Relaxed structures: Pm-3n V3Sn(100) on P2/c ScNbO4(010)

1 cell of V3Sn(100) on 1 of ScNbO4(010), with [001] along [100]; the film is strained by +3.5% and −2.4% in the plane and −0.1% along its normal. The learned potential PET-MAD placed the film on the substrate, for up to three pairs of terminations. DFT then relaxed up to 6 Å on each side of the interface, with the rest of the substrate held and the rest of the film rigid, and the same atoms of each slab alone.

The interface (8 Nb, 32 O, 8 Sc, 5 Sn and 15 V atoms), relaxed in r2SCAN+rVV10:
68
Lattice="4.8177 0 0 0.1017 5.0879 0 0 0 48" pbc="T T F"
O 3.614 2.811 7.124
O 1.344 4.837 7.123
Sc 4.837 1.281 7.777
Nb 2.477 3.823 8.185
O 3.496 0.254 8.759
O 1.362 2.305 8.764
O 3.542 2.808 9.897
O 1.423 4.832 9.896
Nb 2.436 1.275 10.403
Sc 0.078 3.816 11.091
O 3.683 0.456 11.532
O 1.183 2.088 11.533
O 3.739 3.017 12.785
O 1.231 4.614 12.785
Sc 0.025 1.272 13.18
Nb 2.485 3.816 13.936
O 3.47 0.313 14.383
O 1.399 2.231 14.383
O 3.521 2.857 15.574
O 1.45 4.775 15.574
Nb 2.434 1.272 16.021
Sc 0.076 3.816 16.777
O 3.688 0.473 17.172
O 1.181 2.071 17.172
O 3.739 3.017 18.458
O 1.231 4.614 18.458
Sc 0.025 1.272 18.852
Nb 2.485 3.816 19.608
O 3.47 0.313 20.055
O 1.399 2.231 20.055
O 3.521 2.857 21.247
O 1.45 4.775 21.247
Nb 2.434 1.272 21.694
Sc 0.076 3.816 22.45
O 3.688 0.473 22.845
O 1.181 2.071 22.845
O 3.72 2.98 24.093
O 1.206 4.61 24.124
Sc 0.044 1.292 24.532
Nb 2.483 3.808 25.243
O 3.489 0.269 25.622
O 1.265 2.322 25.903
O 3.53 2.732 26.808
O 1.633 4.732 26.927
Nb 2.62 1.165 27.463
Sc 0.305 3.485 27.719
O 4.079 0.122 28.12
O 1.255 1.976 28.677
V 4.582 0.965 29.718
V 2.179 2.007 30.423
Sn 4.505 3.508 30.861
V 2.091 4.866 31.069
V 4.509 0.924 32.029
Sn 2.104 1.235 33.319
V 3.324 3.74 33.358
V 0.962 3.786 33.359
V 4.519 1.064 34.592
V 2.125 2.365 35.793
Sn 4.545 3.66 35.794
V 2.143 4.954 35.792
V 4.507 1.118 36.963
Sn 2.099 1.113 38.154
V 3.318 3.637 38.322
V 0.975 3.68 38.312
V 4.508 1.116 39.591
V 2.147 2.341 40.485
V 2.159 4.978 40.487
Sn 4.563 3.66 40.913

The strained slab of Pm-3n V3Sn(100) alone (5 Sn and 15 V atoms), relaxed in r2SCAN+rVV10:
20
Lattice="4.8177 0 0 0.1017 5.0879 0 0 0 25.6" pbc="T T F"
V 4.183 1.101 7.244
Sn 4.255 3.643 8.088
V 1.878 2.298 8.4
V 1.812 4.986 8.402
V 4.201 1.098 9.361
V 3.017 3.624 10.674
V 0.668 3.664 10.682
Sn 1.793 1.1 10.801
V 4.202 1.097 12.06
V 1.824 2.347 13.187
Sn 4.244 3.642 13.188
V 1.843 4.936 13.186
V 4.206 1.1 14.357
Sn 1.798 1.095 15.548
V 3.017 3.619 15.716
V 0.674 3.662 15.706
V 4.207 1.098 16.985
V 1.846 2.323 17.879
V 1.858 4.96 17.881
Sn 4.262 3.642 18.308

The interface (8 Nb, 32 O, 8 Sc, 5 Sn and 15 V atoms), relaxed in r2SCAN+rVV10:
68
Lattice="4.8177 0 0 0.1017 5.0879 0 0 0 48" pbc="T T F"
O 3.614 2.811 6.962
O 1.344 4.837 6.961
Sc 4.837 1.281 7.614
Nb 2.477 3.823 8.023
O 3.496 0.254 8.597
O 1.362 2.305 8.602
O 3.542 2.808 9.735
O 1.423 4.832 9.734
Nb 2.436 1.275 10.241
Sc 0.078 3.816 10.929
O 3.683 0.456 11.37
O 1.183 2.088 11.371
O 3.739 3.017 12.623
O 1.231 4.614 12.623
Sc 0.025 1.272 13.018
Nb 2.485 3.816 13.774
O 3.47 0.313 14.221
O 1.399 2.231 14.221
O 3.521 2.857 15.412
O 1.45 4.775 15.412
Nb 2.434 1.272 15.859
Sc 0.076 3.816 16.615
O 3.688 0.473 17.01
O 1.181 2.071 17.01
O 3.739 3.017 18.295
O 1.231 4.614 18.295
Sc 0.025 1.272 18.69
Nb 2.485 3.816 19.446
O 3.47 0.313 19.893
O 1.399 2.231 19.893
O 3.521 2.857 21.085
O 1.45 4.775 21.085
Nb 2.434 1.272 21.532
Sc 0.076 3.816 22.288
O 3.688 0.473 22.683
O 1.181 2.071 22.683
O 3.745 3.019 23.977
O 1.228 4.613 23.976
Sc 0.027 1.273 24.34
Nb 2.485 3.816 25.133
O 3.46 0.333 25.534
O 1.413 2.209 25.535
O 3.524 2.918 26.803
O 1.456 4.711 26.804
Nb 2.441 1.271 27.132
Sc 0.082 3.813 28.039
O 3.746 0.553 28.301
O 1.132 1.985 28.301
V 3.814 1.2 30.191
V 1.075 1.334 30.191
Sn 2.495 3.811 30.251
V 0.087 3.821 31.385
Sn 0.036 1.275 32.699
V 2.443 2.567 32.678
V 2.549 5.067 32.674
V 0.089 3.819 33.825
V 1.276 1.296 35.122
V 3.618 1.256 35.123
Sn 2.498 3.819 35.121
V 0.088 3.823 36.362
Sn 0.034 1.279 37.529
V 2.448 2.57 37.548
V 2.538 5.072 37.55
V 0.088 3.825 38.856
V 1.07 1.281 40.011
V 3.828 1.272 40.021
Sn 2.497 3.819 40.114
V 0.086 3.816 41.064

The strained slab of Pm-3n V3Sn(100) alone (5 Sn and 15 V atoms), relaxed in r2SCAN+rVV10:
20
Lattice="4.8177 0 0 0.1017 5.0879 0 0 0 25.6" pbc="T T F"
Sn 2.505 3.825 7.228
V 1.48 1.297 7.732
V 3.426 1.264 7.732
V 0.096 3.826 8.686
V 2.449 2.624 9.88
V 2.557 5.028 9.879
Sn 0.043 1.283 10.011
V 0.095 3.827 11.097
V 1.283 1.302 12.406
V 3.624 1.262 12.407
Sn 2.504 3.826 12.405
V 0.094 3.83 13.646
Sn 0.04 1.285 14.812
V 2.455 2.576 14.832
V 2.544 5.079 14.834
V 0.094 3.832 16.14
V 1.077 1.288 17.295
V 3.834 1.278 17.305
Sn 2.503 3.826 17.397
V 0.092 3.823 18.348
